Relaxed structures from a DFT study of an O vacancy in amorphous In-Ga-Zn oxide (In:Ga:Zn = 1:4:1)

They can include metastable forms and reference structures, such as a clean host or a free molecule. Learned potentials proposed many of the starting structures, and made any amorphous part.

A periodic cell (Ga48In12O101Zn12, charge +2), relaxed in HSE06:
173
Lattice="12.8 0 0 0 12.8 0 0 0 12.8" pbc="T T T"
O 4.623 4.09 0.115
O 7.366 4.614 0.203
Zn 11.892 5.724 0.278
O 8.638 10.109 0.31
O 12.666 3.903 0.442
O 2.601 5.93 0.372
Ga 1.843 10.621 0.422
O 11.309 10.785 0.366
O 5.5 12.72 0.35
O 11.572 1.215 0.611
O 9.534 3.095 0.607
In 6.914 11.16 0.675
Zn 1.642 7.589 0.817
Zn 9.434 1.245 1.12
Ga 2.305 0.69 1.153
O 10.279 5.647 1.27
O 10.825 8.414 1.298
Ga 4.306 8.699 1.273
Zn 1.351 4.646 1.397
O 7.906 7.003 1.448
O 6.632 2.174 1.594
O 2.563 9.155 1.554
Ga 9.954 10.066 1.65
In 4.135 5.332 1.751
O 0.318 6.489 1.788
O 5.649 9.892 1.806
O 2.14 11.782 1.845
Ga 7.012 3.981 1.915
O 1.309 1.988 1.998
O 4.935 7.178 2.034
Ga 9.995 4.072 2.097
Ga 9.6 7.241 2.101
Ga 12.362 1.733 2.244
O 3.619 0.988 2.51
Zn 6.705 7.901 2.556
O 7.06 12.037 2.573
O 2.581 4.387 2.916
O 8.896 8.931 2.948
O 9.971 11.455 2.873
O 9.255 1.3 3.003
O 5.606 4.5 3.001
In 5.625 0.992 3.063
O 11.357 3.171 3.115
O 8.444 4.126 3.085
Ga 12.394 7.055 3.372
Ga 3.045 11.944 3.423
Ga 6.079 10.602 3.633
O 12.007 0.597 3.665
O 10.566 6.688 3.696
Ga 8.4 12.537 3.822
O 0.109 8.731 3.904
In 2.626 2.335 3.952
O 4.849 11.945 4.07
O 6.182 8.807 4.175
Ga 10.567 1.555 4.28
Ga 11.148 11.638 4.274
O 3.06 7.438 4.368
O 7.147 1.132 4.525
Zn 8.127 2.858 4.497
Zn 12.44 4.148 4.476
Zn 2.316 5.642 4.494
Ga 1.902 8.857 4.492
O 2.863 10.384 4.454
O 4.66 2.376 4.636
O 0.362 5.924 4.665
Ga 8.779 9.443 4.694
O 2.298 0.259 4.759
Ga 5.198 4.245 4.842
O 7.659 10.958 4.82
O 0.975 2.918 5.094
O 12.65 11.199 5.207
O 9.833 12.752 5.214
O 10.484 10.011 5.264
Ga 9.945 6.694 5.434
In 4.898 7.742 5.366
O 5.957 5.949 5.519
O 9.849 2.476 5.688
O 3.537 4.646 5.69
O 8.534 7.85 5.674
Ga 12.193 9.274 5.717
O 6.753 3.544 5.802
Ga 0.935 12.529 5.879
O 9.162 5.155 6.093
In 3.738 11.49 6.102
O 1.128 8.792 6.233
In 5.945 1.565 6.313
O 11.404 7.457 6.305
O 5.417 10.309 6.364
O 11.934 4.408 6.483
Ga 7.328 5.184 6.494
Ga 12.672 6.153 6.794
Ga 7.061 11.167 6.826
Ga 9.168 0.923 6.937
Ga 0.373 2.773 6.882
O 7.466 0.156 6.987
O 0.12 0.935 6.958
O 4.422 0.364 7.1
Ga 10.115 3.765 7.12
O 3.836 8.365 7.074
O 1.897 11.478 7.107
O 1.698 6.255 7.17
O 8.54 10.061 7.207
Zn 10.254 10.973 7.156
Ga 2.939 4.843 7.437
Ga 8.062 8.316 7.45
Ga 2.125 8.03 7.581
O 11.881 9.93 7.733
O 6.355 7.843 7.799
O 8.759 2.514 7.91
O 1.772 3.439 7.938
Ga 5.198 9.296 8.045
O 10.255 12.683 7.991
O 11.661 2.64 8.285
O 7.35 5.328 8.325
Ga 0.794 10.668 8.326
O 5.749 2.24 8.405
O 9.204 7.516 8.622
O 6.375 10.694 8.569
O 10.237 4.872 8.661
O 12.457 6.873 8.67
Ga 4.347 1.031 8.832
O 3.961 5.376 8.799
Zn 5.668 6.175 8.884
In 11.072 8.336 8.864
In 11.914 0.643 8.98
O 1.662 9.185 8.979
Ga 7.422 2.326 9.206
Ga 8.816 5.82 9.344
O 2.71 1.358 9.575
Ga 11.501 3.94 9.582
O 0.4 11.929 9.577
O 4.562 8.902 9.734
Ga 1.67 2.975 9.782
O 7.694 0.638 9.955
Ga 6.69 11.773 9.957
O 0.365 4.512 10.061
O 4.987 12.638 10.097
Ga 0.494 6.341 10.237
O 2.181 6.971 10.476
O 8.448 11.105 10.466
O 7.758 3.489 10.617
O 0.329 1.884 10.702
O 10.468 9.073 10.73
Zn 1.631 0.17 10.771
In 2.719 8.985 10.808
O 5.648 5.755 10.907
O 10.873 0.181 10.987
O 2.832 3.691 11.008
Ga 9.082 12.758 10.951
O 10.709 3.341 11.114
In 3.567 5.645 11.193
O 9.027 5.791 11.165
Ga 5.701 8.942 11.172
O 7.407 8.28 11.252
Ga 8.779 9.538 11.329
O 5.66 2.294 11.489
O 5.986 10.76 11.547
Ga 6.212 4.145 11.62
O 12.237 6.894 11.629
O 3.052 10.924 11.779
Ga 4.435 12.11 11.765
Ga 9.089 4.038 11.863
Ga 3.888 2.617 12.018
Ga 12.09 2.604 12.106
O 4.337 8.334 12.245
O 3.151 0.974 12.348
In 11.795 8.856 12.312
O 1.049 9.176 12.282
Zn 7.728 6.652 12.387
Ga 11.865 12.336 12.447
O 0.886 12.291 12.519
O 8.255 0.405 12.633
Ga 6.609 1.336 12.755

A periodic cell (Ga48In12O101Zn12, charge +2), relaxed in r2SCAN:
173
Lattice="12.8 0 0 0 12.8 0 0 0 12.8" pbc="T T T"
O 5.308 0.127 0.319
O 0.186 3.816 0.322
O 2.891 5.816 0.332
Ga 5.406 1.964 0.432
O 6.323 4.788 0.36
Zn 12.238 5.61 0.372
O 8.362 9.883 0.436
O 11.025 10.687 0.375
O 11.715 1.241 0.548
Ga 1.817 10.611 0.478
O 3.656 2.697 0.593
In 6.917 11.443 0.643
O 9.014 3.293 0.656
Zn 1.832 7.519 0.857
Ga 2.691 0.957 1.141
Zn 1.941 4.004 1.104
Zn 8.549 1.449 1.193
O 10.499 5.488 1.216
O 10.721 8.325 1.341
Ga 4.364 8.851 1.344
O 7.928 6.519 1.589
O 6.649 2.307 1.724
O 2.58 9.181 1.658
Ga 9.771 9.959 1.659
O 2.356 11.945 1.699
In 4.36 5.445 1.764
O 0.415 6.605 1.766
O 5.573 10.169 1.814
Ga 7.151 4.27 1.965
O 5.116 7.331 2.024
O 1.419 1.998 2.065
Ga 10.051 3.977 2.086
Ga 9.662 7 2.061
Ga 12.467 1.627 2.197
Zn 6.898 7.863 2.628
O 7.043 12.196 2.617
O 3.77 1.015 2.664
O 2.773 4.39 2.89
O 9.859 11.328 2.931
O 9.247 1.329 2.973
O 8.749 8.747 2.964
O 11.423 3.1 3.052
O 5.709 4.622 3.108
O 8.566 4.19 3.163
In 5.724 1.05 3.304
Ga 12.433 7.08 3.329
Ga 3.092 12.005 3.379
O 12.004 0.51 3.597
Ga 6.071 10.653 3.619
O 10.608 6.6 3.679
Ga 8.454 12.533 3.829
O 0.093 8.772 3.877
In 2.683 2.402 4.028
Ga 10.603 1.559 4.208
O 6.203 8.855 4.172
Ga 11.139 11.584 4.24
O 4.884 11.986 4.196
Zn 2.336 5.681 4.347
O 3.078 7.483 4.322
Zn 12.458 4.195 4.379
Ga 1.907 8.908 4.413
O 2.869 10.437 4.399
Zn 8.208 2.942 4.575
O 0.397 5.941 4.631
O 2.301 0.296 4.749
O 7.29 1.19 4.667
Ga 8.725 9.419 4.688
O 4.722 2.43 4.755
O 7.654 10.975 4.822
Ga 5.218 4.311 4.905
O 0.923 2.919 5.037
O 10.458 9.966 5.243
O 12.629 11.193 5.218
O 9.874 12.754 5.19
Ga 9.952 6.683 5.407
In 4.897 7.829 5.372
O 3.491 4.671 5.638
O 5.924 6.005 5.63
O 9.93 2.479 5.665
O 8.52 7.816 5.691
Ga 12.19 9.254 5.7
O 6.802 3.613 5.84
Ga 0.917 12.555 5.838
O 9.172 5.166 6.132
In 3.751 11.552 6.083
O 1.154 8.836 6.192
O 11.408 7.466 6.255
In 6.049 1.627 6.396
O 5.389 10.293 6.4
O 11.906 4.439 6.464
Ga 7.344 5.246 6.547
Ga 0.299 2.796 6.811
Ga 12.646 6.17 6.794
Ga 9.213 0.893 6.882
O 0.091 0.956 6.93
Ga 7.042 11.162 6.856
O 7.5 0.133 7.065
O 4.46 0.427 7.105
Ga 10.119 3.763 7.132
O 3.837 8.319 7.126
Zn 10.254 10.958 7.104
O 1.906 11.525 7.074
O 1.655 6.279 7.191
O 8.533 10.06 7.206
Ga 2.895 4.873 7.369
Ga 8.06 8.321 7.463
Ga 2.101 8.051 7.562
O 11.875 9.933 7.72
O 1.723 3.46 7.833
O 6.345 7.878 7.81
O 8.789 2.481 7.882
O 10.277 12.651 7.955
Ga 5.166 9.317 8.091
O 11.597 2.654 8.267
Ga 0.802 10.67 8.257
O 7.307 5.35 8.383
O 5.87 2.284 8.454
O 6.357 10.699 8.61
O 12.379 6.919 8.656
O 9.175 7.543 8.681
Ga 4.464 1.08 8.819
O 10.125 4.849 8.751
O 3.929 5.356 8.761
Zn 5.599 6.271 8.771
In 11.034 8.418 8.944
In 11.896 0.637 8.98
O 1.644 9.202 8.959
Ga 7.539 2.223 9.231
Ga 8.746 5.881 9.411
O 0.447 11.946 9.501
O 3.004 1.777 9.65
Ga 11.437 3.927 9.586
Ga 1.58 3.12 9.668
O 4.541 8.857 9.775
O 0.288 4.554 9.935
O 7.751 0.58 10.023
Ga 6.692 11.771 10.011
O 4.98 12.658 10.088
Ga 0.4 6.373 10.221
O 2.095 6.997 10.439
O 8.416 11.004 10.525
O 0.393 1.844 10.568
O 7.815 3.401 10.676
O 5.618 5.787 10.797
In 2.658 8.987 10.823
O 10.416 8.996 10.847
O 10.877 0.133 10.97
In 3.539 5.699 11.016
Zn 1.44 12.695 10.95
O 2.552 3.877 11.08
Ga 9.087 12.647 11.079
O 10.801 3.307 11.203
Ga 5.647 8.983 11.243
O 8.792 5.75 11.27
O 7.309 8.204 11.314
Ga 3.499 2.359 11.418
O 5.375 2.572 11.446
Ga 6.275 4.183 11.366
Ga 8.716 9.461 11.453
O 12.154 6.796 11.648
O 5.913 10.819 11.6
O 2.971 10.87 11.739
Ga 4.35 12.09 11.735
Ga 9.219 4.022 11.791
O 2.876 0.682 12.062
Ga 12.277 2.518 12.065
O 4.294 8.377 12.323
In 11.802 8.769 12.415
O 1.069 9.035 12.385
Zn 7.426 6.622 12.495
O 0.61 11.895 12.523
Ga 11.648 12.266 12.56
O 8.432 0.03 12.793

A periodic cell (Ga48In12O101Zn12, charge +2), relaxed in HSE06:
173
Lattice="12.8 0 0 0 12.8 0 0 0 12.8" pbc="T T T"
O 5.294 0.099 0.32
O 0.185 3.821 0.319
O 2.907 5.81 0.339
Ga 5.377 1.928 0.434
O 6.393 4.783 0.354
Zn 12.223 5.616 0.394
O 8.384 9.913 0.438
O 11.043 10.7 0.386
O 11.737 1.238 0.536
Ga 1.827 10.612 0.458
O 3.635 2.67 0.588
O 9.063 3.254 0.628
In 6.917 11.438 0.646
Zn 1.821 7.531 0.843
Ga 2.679 0.945 1.136
Zn 1.949 3.995 1.093
Zn 8.561 1.436 1.186
O 10.486 5.506 1.243
Ga 4.374 8.853 1.327
O 10.734 8.351 1.355
O 7.941 6.626 1.572
O 2.596 9.191 1.622
O 6.619 2.28 1.719
Ga 9.782 9.98 1.67
O 2.347 11.942 1.694
In 4.319 5.484 1.816
O 0.406 6.635 1.767
O 5.616 10.132 1.814
Ga 7.085 4.19 1.971
O 1.411 1.985 2.066
Ga 10.024 3.985 2.072
Ga 9.663 7.036 2.069
O 5.09 7.342 2.056
Ga 12.456 1.635 2.193
Zn 6.894 7.911 2.618
O 7.031 12.193 2.62
O 3.762 1.01 2.661
O 2.758 4.39 2.897
O 9.867 11.343 2.946
O 9.22 1.325 2.976
O 11.399 3.104 3.04
O 8.762 8.791 2.984
O 8.521 4.167 3.126
O 5.668 4.604 3.104
In 5.704 1.029 3.312
Ga 12.428 7.085 3.336
Ga 3.07 11.998 3.377
O 11.986 0.526 3.593
Ga 6.071 10.648 3.625
O 10.602 6.629 3.686
Ga 8.442 12.53 3.83
O 0.096 8.767 3.902
In 2.674 2.389 4.015
Ga 10.583 1.565 4.192
O 6.181 8.859 4.189
O 4.865 11.969 4.178
O 3.059 7.481 4.335
Ga 11.134 11.603 4.258
Zn 12.45 4.181 4.384
Zn 2.313 5.673 4.368
Ga 1.901 8.911 4.439
O 2.85 10.443 4.405
Zn 8.195 2.94 4.574
O 0.379 5.93 4.619
O 2.293 0.293 4.743
O 7.261 1.191 4.662
Ga 8.737 9.437 4.707
O 4.702 2.428 4.756
O 7.648 10.977 4.823
Ga 5.201 4.303 4.912
O 0.937 2.929 5.042
O 12.621 11.206 5.232
O 9.86 12.771 5.188
O 10.465 9.98 5.262
Ga 9.954 6.695 5.412
In 4.885 7.803 5.352
O 9.923 2.493 5.647
O 5.927 6.001 5.613
O 3.495 4.693 5.655
O 8.532 7.83 5.703
Ga 12.188 9.256 5.708
O 6.786 3.612 5.838
Ga 0.926 12.55 5.849
O 9.17 5.171 6.12
In 3.751 11.558 6.076
O 1.152 8.855 6.21
O 11.416 7.463 6.258
In 6.04 1.626 6.392
O 5.381 10.325 6.422
O 11.912 4.437 6.477
Ga 7.342 5.246 6.532
Ga 0.315 2.795 6.813
Ga 12.634 6.169 6.825
Ga 9.212 0.888 6.877
O 0.117 0.961 6.935
Ga 7.04 11.169 6.866
O 7.498 0.139 7.051
O 4.457 0.432 7.096
Ga 10.119 3.762 7.118
O 3.854 8.314 7.108
Zn 10.259 10.946 7.131
O 1.916 11.517 7.074
O 1.644 6.292 7.193
O 8.529 10.064 7.198
Ga 2.887 4.887 7.378
Ga 8.067 8.327 7.472
Ga 2.119 8.057 7.553
O 11.876 9.919 7.749
O 1.723 3.473 7.842
O 6.359 7.879 7.827
O 8.797 2.474 7.87
O 10.292 12.659 7.939
Ga 5.178 9.314 8.085
O 11.61 2.644 8.264
Ga 0.813 10.66 8.258
O 5.877 2.267 8.445
O 7.318 5.361 8.364
O 6.374 10.69 8.616
O 10.132 4.835 8.735
O 12.37 6.915 8.682
O 9.193 7.546 8.678
Ga 4.468 1.072 8.813
O 3.917 5.382 8.76
Zn 5.608 6.258 8.782
In 11.901 0.636 8.966
In 11.042 8.416 8.975
O 1.667 9.198 8.957
Ga 7.546 2.204 9.215
Ga 8.761 5.876 9.389
O 0.451 11.957 9.476
O 3.014 1.779 9.644
Ga 11.448 3.921 9.57
Ga 1.583 3.122 9.672
O 4.548 8.871 9.77
O 0.29 4.558 9.937
O 7.766 0.565 10.006
Ga 6.703 11.764 10.011
O 4.99 12.654 10.081
Ga 0.403 6.372 10.243
O 2.097 6.992 10.478
O 8.427 10.999 10.527
O 0.4 1.851 10.568
O 7.806 3.374 10.666
O 5.602 5.746 10.799
In 2.673 8.98 10.821
O 10.427 8.995 10.865
Zn 1.434 12.709 10.936
O 10.877 0.125 10.968
In 3.539 5.688 11.02
O 2.565 3.871 11.075
Ga 9.089 12.639 11.08
O 10.81 3.307 11.182
O 8.795 5.717 11.242
Ga 5.662 8.986 11.232
O 7.322 8.212 11.321
Ga 3.498 2.346 11.412
Ga 6.284 4.165 11.38
O 5.367 2.567 11.469
Ga 8.724 9.466 11.464
O 5.926 10.819 11.596
O 12.165 6.807 11.667
O 2.987 10.854 11.732
Ga 4.355 12.079 11.721
Ga 9.214 3.988 11.764
O 2.884 0.669 12.053
Ga 12.278 2.527 12.06
O 4.318 8.377 12.314
In 11.806 8.776 12.432
O 1.065 9.046 12.37
Zn 7.473 6.615 12.491
O 0.621 11.893 12.502
Ga 11.665 12.266 12.549
O 8.402 0.034 12.776

A periodic cell (Ga48In12O101Zn12, charge +2), relaxed in r2SCAN:
173
Lattice="12.8 0 0 0 12.8 0 0 0 12.8" pbc="T T T"
O 8.544 12.777 0
O 7.434 4.596 0.183
O 5.421 0.074 0.302
Zn 11.948 5.694 0.255
O 4.856 3.902 0.363
O 12.751 3.894 0.404
O 2.693 5.949 0.352
O 8.505 9.903 0.375
Ga 1.88 10.648 0.409
O 11.19 10.729 0.416
Ga 5.316 1.981 0.541
O 11.789 1.219 0.583
O 9.585 2.998 0.601
In 7.012 11.414 0.609
Zn 1.721 7.618 0.845
Ga 2.556 0.875 1.162
Zn 8.672 1.407 1.198
O 10.341 5.576 1.248
Zn 1.434 4.642 1.341
Ga 4.355 8.785 1.3
O 10.833 8.357 1.367
O 7.906 6.859 1.491
O 2.59 9.246 1.614
O 6.789 2.208 1.687
O 5.697 10.005 1.748
Ga 9.863 10.005 1.659
O 2.513 11.922 1.719
In 4.226 5.359 1.752
O 0.383 6.489 1.763
Ga 7.078 4.105 1.949
O 4.042 1.635 2.004
O 4.984 7.244 2.032
O 1.427 1.948 2.134
Ga 10.07 3.986 2.07
Ga 9.613 7.142 2.101
Ga 12.443 1.677 2.238
Zn 6.787 7.956 2.527
O 7.06 12.12 2.61
O 2.619 4.438 2.9
O 9.913 11.392 2.916
O 8.842 8.851 2.973
O 9.242 1.327 3.055
O 11.429 3.125 3.112
O 8.539 4.154 3.094
O 5.687 4.581 3.072
In 5.679 0.986 3.209
Ga 12.397 7.046 3.326
Ga 2.973 11.703 3.431
Ga 6.1 10.631 3.553
O 12.038 0.541 3.652
O 10.586 6.628 3.692
Ga 8.46 12.519 3.845
In 2.663 2.446 3.946
O 0.121 8.711 3.896
O 4.778 11.946 3.997
O 6.184 8.845 4.138
Ga 10.616 1.543 4.268
Ga 11.161 11.595 4.255
Zn 12.445 4.176 4.445
O 3.109 7.394 4.388
Zn 8.193 2.864 4.481
Zn 2.332 5.63 4.489
Ga 1.889 8.741 4.536
O 2.882 10.259 4.509
O 2.301 0.256 4.56
O 7.216 1.126 4.623
O 4.678 2.349 4.639
O 0.384 5.943 4.66
Ga 8.763 9.429 4.708
O 7.658 10.966 4.822
Ga 5.228 4.26 4.866
O 0.976 2.938 5.075
O 12.698 11.165 5.146
O 9.888 12.73 5.236
O 10.49 9.988 5.261
Ga 9.942 6.683 5.423
In 4.943 7.801 5.398
O 5.919 5.956 5.6
O 9.898 2.465 5.692
O 3.52 4.557 5.669
O 8.513 7.821 5.676
Ga 12.193 9.258 5.72
O 6.79 3.561 5.795
Ga 0.936 12.577 5.759
O 9.153 5.147 6.084
In 3.775 11.451 6.104
O 11.391 7.463 6.292
O 1.114 8.742 6.262
In 6.057 1.592 6.359
O 5.446 10.276 6.352
O 11.925 4.427 6.459
Ga 7.332 5.206 6.523
Ga 0.33 2.783 6.846
Ga 12.684 6.175 6.768
Ga 7.088 11.151 6.826
O 0.104 0.941 6.877
Ga 9.218 0.915 6.944
O 4.454 0.376 7.013
O 1.91 11.542 7.017
O 7.517 0.126 7.056
Ga 10.11 3.773 7.1
O 3.817 8.401 7.102
Zn 10.266 10.985 7.131
O 1.719 6.235 7.169
O 8.567 10.041 7.19
Ga 2.951 4.82 7.419
Ga 8.065 8.303 7.461
Ga 2.119 8.008 7.638
O 11.91 9.973 7.716
O 6.345 7.832 7.778
O 8.782 2.504 7.919
O 1.731 3.451 7.907
O 10.292 12.669 8.002
Ga 5.205 9.292 8.08
O 11.675 2.644 8.287
Ga 0.836 10.714 8.262
O 5.836 2.21 8.418
O 7.349 5.337 8.358
O 10.217 4.898 8.634
O 12.489 6.958 8.63
O 9.206 7.531 8.648
O 6.388 10.687 8.57
Ga 4.458 0.967 8.742
O 3.982 5.312 8.801
Zn 5.669 6.172 8.906
In 11.067 8.397 8.884
In 11.923 0.645 9.014
O 1.692 9.251 8.967
Ga 7.495 2.267 9.273
Ga 8.814 5.838 9.376
O 0.53 11.999 9.514
O 2.936 1.598 9.579
Ga 11.42 3.942 9.583
Ga 1.517 3.132 9.739
O 4.598 8.845 9.763
O 7.775 0.594 10.02
O 0.274 4.577 10.016
Ga 6.758 11.766 9.966
O 4.989 12.581 10.034
Ga 0.467 6.399 10.21
O 2.181 6.994 10.369
O 8.487 11.027 10.454
O 7.734 3.47 10.649
O 0.382 1.878 10.658
In 2.727 9.004 10.803
O 10.481 9.046 10.782
Zn 1.542 0.062 10.928
O 10.939 0.13 10.98
O 5.621 5.715 10.951
Ga 3.671 2.303 11.144
O 10.708 3.298 11.121
O 2.653 3.792 11.071
Ga 9.134 12.668 11.065
In 3.548 5.68 11.153
O 9.074 5.77 11.183
O 7.397 8.205 11.223
Ga 5.721 8.942 11.223
O 5.463 2.306 11.409
Ga 8.772 9.482 11.379
O 12.237 6.895 11.627
O 6.005 10.781 11.56
Ga 6.175 4.085 11.655
O 3.037 10.947 11.708
Ga 4.49 12.065 11.743
Ga 9.076 3.999 11.899
Ga 12.112 2.57 12.105
O 2.975 0.911 12.174
O 4.319 8.377 12.277
O 1.098 9.108 12.326
Zn 7.745 6.622 12.396
In 11.816 8.844 12.377
O 0.769 12.06 12.572
Ga 11.759 12.306 12.558

A periodic cell (Ga48In12O101Zn12, charge +2), relaxed in HSE06:
173
Lattice="12.8 0 0 0 12.8 0 0 0 12.8" pbc="T T T"
O 7.436 4.592 0.185
O 5.406 0.062 0.298
Zn 11.947 5.7 0.269
O 4.881 3.897 0.398
O 12.761 3.902 0.403
O 2.712 5.947 0.351
O 8.508 9.935 0.379
Ga 1.888 10.647 0.396
O 11.192 10.739 0.417
Ga 5.305 1.966 0.548
O 11.811 1.223 0.576
O 9.58 2.999 0.595
In 7.004 11.422 0.615
Zn 1.726 7.621 0.832
Ga 2.551 0.867 1.164
Zn 8.655 1.416 1.198
Zn 1.443 4.662 1.336
O 10.349 5.58 1.272
Ga 4.365 8.782 1.284
O 10.824 8.371 1.356
O 7.921 6.884 1.481
O 2.606 9.249 1.587
O 6.77 2.195 1.695
O 5.711 9.992 1.748
Ga 9.863 10.013 1.66
O 2.487 11.92 1.723
In 4.229 5.358 1.754
O 0.39 6.504 1.767
Ga 7.055 4.087 1.94
O 4.039 1.612 2.005
O 4.98 7.239 2.016
O 1.426 1.931 2.147
Ga 10.057 3.984 2.064
Ga 9.618 7.154 2.104
Ga 12.441 1.676 2.239
Zn 6.782 7.964 2.519
O 7.046 12.116 2.616
O 2.628 4.434 2.895
O 9.909 11.382 2.931
O 8.844 8.855 2.978
O 9.221 1.316 3.057
O 11.417 3.118 3.106
O 8.521 4.132 3.077
O 5.685 4.59 3.078
In 5.664 0.98 3.218
Ga 12.405 7.039 3.337
Ga 2.961 11.706 3.429
O 12.016 0.542 3.643
Ga 6.092 10.624 3.553
O 10.589 6.648 3.695
Ga 8.447 12.511 3.848
In 2.656 2.443 3.942
O 0.127 8.702 3.911
O 4.768 11.94 3.986
O 6.154 8.843 4.139
Ga 10.597 1.54 4.255
Ga 11.155 11.603 4.264
O 3.096 7.397 4.391
Zn 8.179 2.854 4.475
Zn 12.441 4.158 4.456
Zn 2.326 5.625 4.482
Ga 1.89 8.751 4.545
O 2.871 10.271 4.512
O 2.299 0.252 4.564
O 7.192 1.123 4.621
O 4.661 2.357 4.634
O 0.38 5.925 4.652
Ga 8.776 9.436 4.706
O 7.652 10.954 4.819
Ga 5.222 4.26 4.866
O 0.99 2.941 5.083
O 12.687 11.174 5.158
O 9.875 12.736 5.229
O 10.496 9.989 5.27
Ga 9.948 6.691 5.422
In 4.93 7.778 5.377
O 5.925 5.958 5.599
O 9.894 2.464 5.684
O 3.527 4.583 5.678
O 8.528 7.834 5.683
Ga 12.194 9.252 5.72
O 6.779 3.56 5.793
Ga 0.944 12.569 5.769
O 9.156 5.154 6.08
In 3.777 11.466 6.096
O 11.408 7.453 6.281
O 1.12 8.764 6.268
In 6.056 1.592 6.359
O 5.436 10.3 6.369
O 11.929 4.417 6.473
Ga 7.334 5.201 6.514
Ga 12.674 6.166 6.792
Ga 7.088 11.154 6.83
O 0.126 0.941 6.88
Ga 9.22 0.912 6.939
Ga 0.345 2.777 6.853
O 7.519 0.129 7.038
O 4.456 0.386 7.007
O 1.921 11.532 7.016
Ga 10.107 3.771 7.089
O 3.843 8.376 7.091
Zn 10.272 10.975 7.144
O 1.704 6.248 7.179
O 8.566 10.047 7.19
Ga 2.942 4.835 7.419
Ga 8.078 8.309 7.464
Ga 2.138 8.018 7.619
O 11.911 9.958 7.737
O 6.369 7.838 7.807
O 8.792 2.498 7.915
O 1.733 3.463 7.915
O 10.309 12.673 7.98
Ga 5.22 9.289 8.071
O 11.696 2.63 8.298
O 7.361 5.343 8.345
Ga 0.844 10.705 8.26
O 5.847 2.2 8.412
O 10.218 4.875 8.63
O 12.464 6.951 8.65
O 9.23 7.53 8.638
O 6.399 10.69 8.571
Ga 4.463 0.967 8.738
O 3.968 5.337 8.795
Zn 5.675 6.15 8.909
In 11.073 8.404 8.915
In 11.922 0.639 9.007
O 1.709 9.245 8.96
Ga 7.503 2.258 9.268
Ga 8.829 5.839 9.357
O 0.529 12.005 9.494
O 2.946 1.601 9.574
Ga 11.423 3.927 9.581
Ga 1.514 3.141 9.742
O 4.597 8.879 9.757
O 7.789 0.586 10.007
O 0.269 4.581 10.019
Ga 6.768 11.766 9.962
O 5 12.587 10.03
Ga 0.458 6.401 10.223
O 2.169 6.997 10.403
O 8.493 11.029 10.461
O 0.389 1.888 10.662
O 7.72 3.441 10.66
In 2.733 9.003 10.797
O 10.482 9.047 10.799
Zn 1.532 0.068 10.923
O 10.935 0.125 10.979
O 5.597 5.685 10.951
Ga 3.659 2.295 11.143
O 10.716 3.302 11.126
O 2.662 3.793 11.061
In 3.538 5.677 11.145
Ga 9.133 12.668 11.073
O 9.059 5.748 11.164
O 7.399 8.219 11.237
Ga 5.726 8.956 11.21
O 5.441 2.307 11.431
Ga 8.771 9.493 11.393
O 12.237 6.906 11.64
O 6.017 10.789 11.556
Ga 6.17 4.075 11.671
O 3.044 10.944 11.701
Ga 4.499 12.055 11.728
Ga 9.068 3.984 11.885
Ga 12.123 2.581 12.108
O 2.961 0.92 12.179
O 4.33 8.392 12.263
O 1.095 9.116 12.318
Zn 7.761 6.619 12.394
In 11.819 8.854 12.386
O 0.77 12.047 12.554
Ga 11.766 12.309 12.553
O 8.518 12.79 12.793
